Relaxed structures from a DFT study of Cl substituting for W at the (211) twin boundary in C11b WSi2

They can include metastable forms and reference structures, such as a clean host or a free molecule. Learned potentials proposed many of the starting structures, and made any amorphous part.

A slab (ClSi108W53), relaxed in r2SCAN with the first 27 atoms held:
162
Lattice="9.3358 3.9674 0 -2.8725 7.9348 0 0 0 38.05" pbc="T T F"
Si 0.029 4.459 16.328
Si 7.211 4.459 16.328
Si 2.183 8.426 16.328
W 5.057 3.091 16.752
W 0.03 7.058 16.752
W 7.212 7.058 16.752
Si 2.868 1.698 17.099
Si 5.023 5.665 17.099
Si 7.177 9.633 17.099
W 0.805 2.892 18.322
Si 3.208 4.113 18.301
Si 0.98 5.388 18.327
Si 8.161 5.387 18.327
W 2.959 6.859 18.322
Si -1.819 8.081 18.301
Si 5.363 8.081 18.301
Si 3.134 9.355 18.327
W 5.113 10.826 18.322
Si 2.838 1.694 19.545
Si 4.993 5.662 19.545
Si 7.147 9.629 19.545
W 5.024 3.082 19.888
W -0.003 7.05 19.888
W 7.179 7.05 19.888
Si 0.002 4.45 20.311
Si 7.183 4.449 20.311
Si 2.156 8.417 20.311
Si 1.259 6.212 6.461
Si 8.403 6.307 6.484
Si 3.798 10.286 6.628
W -0.716 4.806 7.073
W 6.466 4.784 7.054
Si 4.286 3.526 7.416
Si 6.444 7.457 7.403
Si -0.703 7.406 7.47
Si 4.34 5.981 7.838
Si 6.517 9.948 7.822
Si 2.19 2.056 7.957
W 2.134 4.659 8.347
W 0.068 0.664 8.357
W 4.332 8.596 8.381
Si 2.125 7.261 8.551
Si 0.016 3.199 8.751
Si 7.222 3.236 8.825
Si 2.136 9.715 9.158
Si 0.015 5.766 9.293
Si 7.195 5.764 9.261
W 5.034 4.353 9.769
W 0.022 8.334 9.777
W 7.183 8.316 9.776
Si 2.889 2.968 10.234
Si -2.145 6.917 10.201
Si 5.035 6.911 10.214
Si 2.868 5.534 10.617
Si 0.734 1.539 10.652
Si 5.032 9.465 10.663
W 0.732 4.106 11.161
W 7.919 4.107 11.163
W 2.901 8.076 11.17
Si 5.76 2.697 11.599
Si 0.756 6.676 11.625
Si 7.922 6.668 11.63
Si -1.42 5.248 12.092
Si 5.757 5.248 12.092
Si 0.749 9.223 12.083
W 3.606 3.855 12.566
W -1.411 7.816 12.555
W 5.774 7.811 12.572
Si 3.615 6.422 13.042
Si 1.466 2.451 13.053
Si 5.775 10.384 13.051
Si 1.45 4.997 13.474
Si 8.633 4.993 13.479
Si 3.601 8.96 13.462
W -0.694 3.58 13.984
W 6.484 3.579 13.98
W 1.452 7.548 13.988
Si 4.334 2.188 14.455
Si -0.692 6.153 14.456
Si 6.488 6.152 14.458
Si 4.303 4.723 14.89
Si -0.723 8.689 14.887
Si 6.455 8.688 14.891
W 2.161 3.326 15.373
W 4.314 7.294 15.371
W 6.469 11.26 15.372
Si 0.052 1.916 15.873
Si 2.204 5.885 15.87
Si 4.358 9.85 15.869
Si 0.023 1.909 20.77
Si 2.177 5.877 20.77
Si 4.332 9.844 20.77
W 2.13 3.316 21.281
W 4.284 7.283 21.281
W 6.438 11.251 21.282
Si 4.271 4.712 21.75
Si -0.756 8.679 21.751
Si 6.425 8.679 21.751
Si 4.303 2.175 22.184
Si -0.725 6.142 22.184
Si 6.457 6.143 22.184
W -0.733 3.57 22.659
W 6.449 3.571 22.658
W 1.422 7.538 22.658
Si 1.415 4.987 23.167
Si 8.596 4.988 23.167
Si 3.57 8.955 23.166
Si 1.431 2.442 23.589
Si 3.586 6.41 23.589
Si 5.74 10.377 23.589
W 3.581 3.84 24.088
W -1.447 7.807 24.089
W 5.733 7.807 24.088
Si -1.453 5.238 24.563
Si 5.73 5.238 24.56
Si 0.704 9.205 24.557
Si 5.732 2.698 25.026
Si 0.704 6.665 25.026
Si 7.884 6.666 25.029
W 0.701 4.097 25.479
W 7.883 4.099 25.481
W 2.854 8.066 25.481
Si 0.705 1.532 25.961
Si 2.86 5.5 25.961
Si 5.017 9.468 25.963
Si 2.861 2.952 26.432
Si -2.169 6.917 26.436
Si 5.018 6.92 26.434
W 5.013 4.354 26.898
W -0.015 8.322 26.9
W 7.172 8.323 26.902
Si -0.023 5.748 27.405
Si 7.158 5.756 27.41
Si 2.136 9.72 27.403
Si -0.023 3.208 27.856
Si 7.161 3.205 27.852
Si 2.134 7.173 27.85
W -0.023 0.643 28.278
W 2.128 4.613 28.27
W 4.292 8.58 28.272
Si 2.126 2.063 28.786
Si 4.283 6.021 28.781
Si 6.414 9.987 28.808
Si 4.306 3.453 29.317
Si -0.716 7.437 29.269
Si 6.45 7.432 29.34
W -0.757 4.878 29.701
W 6.447 4.878 29.685
W 1.42 8.844 29.683
Si -0.724 2.26 30.227
Si 1.427 6.226 30.214
Si 3.581 10.184 30.216
Si 8.56 3.766 30.639
Si 3.512 7.692 30.616
Si 1.37 3.742 30.651
W 1.407 1.098 30.991
W 3.54 5.069 30.99
W 5.655 9.051 31.133
Si 5.567 6.504 31.501
Si -1.495 6.585 31.454
Si 3.373 2.604 31.559
Cl 5.364 9.573 33.4

A slab (ClSi108W53), relaxed in r2SCAN with the first 27 atoms held:
162
Lattice="9.3358 3.9674 0 -2.8725 7.9348 0 0 0 38.05" pbc="T T F"
Si 0.029 4.459 16.328
Si 7.211 4.459 16.328
Si 2.183 8.426 16.328
W 5.057 3.091 16.752
W 0.03 7.058 16.752
W 7.212 7.058 16.752
Si 2.868 1.698 17.099
Si 5.023 5.665 17.099
Si 7.177 9.633 17.099
W 0.805 2.892 18.322
Si 3.208 4.113 18.301
Si 0.98 5.388 18.327
Si 8.161 5.387 18.327
W 2.959 6.859 18.322
Si -1.819 8.081 18.301
Si 5.363 8.081 18.301
Si 3.134 9.355 18.327
W 5.113 10.826 18.322
Si 2.838 1.694 19.545
Si 4.993 5.662 19.545
Si 7.147 9.629 19.545
W 5.024 3.082 19.888
W -0.003 7.05 19.888
W 7.179 7.05 19.888
Si 0.002 4.45 20.311
Si 7.183 4.449 20.311
Si 2.156 8.417 20.311
Si 1.236 6.333 6.494
Si 8.417 6.332 6.494
Si 3.39 10.3 6.494
W -0.725 4.819 7.057
W 6.457 4.819 7.057
W 1.43 8.787 7.057
Si 4.274 3.494 7.413
Si -0.753 7.462 7.413
Si 6.428 7.462 7.413
Si 2.178 2.005 7.846
Si 4.333 5.973 7.846
Si 6.487 9.94 7.846
W 0.004 0.66 8.36
W 2.159 4.627 8.361
W 4.313 8.595 8.361
Si 0.028 3.203 8.73
Si 7.21 3.203 8.73
Si 2.183 7.17 8.73
Si 0.005 5.776 9.274
Si 7.186 5.776 9.274
Si 2.159 9.743 9.274
W 5.042 4.364 9.784
W 0.015 8.332 9.784
W 7.196 8.332 9.784
Si 2.885 2.96 10.198
Si -2.142 6.928 10.198
Si 5.039 6.928 10.198
Si 0.731 1.537 10.644
Si 2.886 5.505 10.644
Si 5.04 9.472 10.644
W 0.738 4.107 11.154
W 7.919 4.106 11.154
W 2.892 8.074 11.154
Si 5.769 2.704 11.621
Si 0.742 6.672 11.621
Si 7.923 6.672 11.621
Si -1.42 5.253 12.089
Si 5.761 5.253 12.089
Si 0.734 9.22 12.089
W 3.609 3.849 12.567
W -1.418 7.816 12.566
W 5.763 7.816 12.566
Si 1.462 2.45 13.047
Si 3.617 6.418 13.047
Si 5.771 10.385 13.047
Si 1.448 4.995 13.471
Si 8.629 4.995 13.471
Si 3.602 8.963 13.471
W -0.698 3.582 13.981
W 6.483 3.582 13.981
W 1.456 7.549 13.981
Si 4.333 2.186 14.457
Si -0.694 6.153 14.457
Si 6.487 6.153 14.457
Si 4.301 4.723 14.888
Si -0.726 8.69 14.888
Si 6.455 8.69 14.888
W 2.158 3.325 15.371
W 4.313 7.293 15.371
W 6.467 11.26 15.371
Si 0.05 1.916 15.87
Si 2.204 5.883 15.871
Si 4.358 9.851 15.87
Si 0.023 1.909 20.769
Si 2.178 5.877 20.769
Si 4.332 9.844 20.769
W 2.131 3.317 21.28
W 4.285 7.284 21.28
W 6.438 11.251 21.28
Si 6.425 8.68 21.749
Si 4.271 4.711 21.753
Si -0.755 8.68 21.751
Si 4.303 2.175 22.185
Si -0.723 6.144 22.184
Si 6.458 6.143 22.182
W -0.731 3.571 22.656
W 6.451 3.571 22.658
W 1.423 7.539 22.659
Si 1.418 4.989 23.165
Si 8.599 4.988 23.169
Si 3.57 8.955 23.167
Si 1.434 2.445 23.59
Si 3.587 6.409 23.588
Si 5.742 10.378 23.591
W 3.581 3.839 24.09
W -1.449 7.808 24.081
W 5.738 7.807 24.087
Si -1.449 5.241 24.555
Si 5.734 5.238 24.555
Si 0.702 9.205 24.567
Si 5.734 2.697 25.025
Si 0.704 6.67 25.032
Si 7.89 6.667 25.02
W 0.701 4.104 25.479
W 7.888 4.098 25.49
W 2.865 8.065 25.478
Si 0.721 1.537 25.965
Si 2.857 5.498 25.961
Si 5.016 9.465 25.96
Si -2.157 6.922 26.427
Si 5.013 6.922 26.431
Si 2.851 2.94 26.463
W 5.013 4.352 26.89
W 0 8.322 26.889
W 7.167 8.323 26.89
Si -0.037 5.779 27.42
Si 7.161 5.757 27.393
Si 2.134 9.717 27.388
Si -0.007 3.214 27.823
Si 7.147 3.198 27.873
Si 2.132 7.174 27.855
W -0.017 0.645 28.265
W 2.133 4.6 28.28
W 4.274 8.572 28.282
Si 4.302 6.013 28.789
Si 6.438 9.977 28.761
Si 2.09 2.033 28.955
Si 4.262 3.458 29.219
Si 6.466 7.41 29.292
Si -0.767 7.495 29.38
W -0.76 4.913 29.698
W 6.505 4.886 29.674
W 1.402 8.808 29.679
Si -0.702 2.306 30.098
Si 1.44 6.214 30.176
Si 3.663 10.209 30.379
Si 8.618 3.712 30.581
Si 3.568 7.674 30.634
Si 1.396 3.8 30.695
W 3.571 5.077 30.987
W 5.753 9.002 30.995
Si -1.655 6.472 31.54
Si 4.642 2.908 31.583
Si 5.534 6.561 31.572
Cl 0.765 8.93 32.206
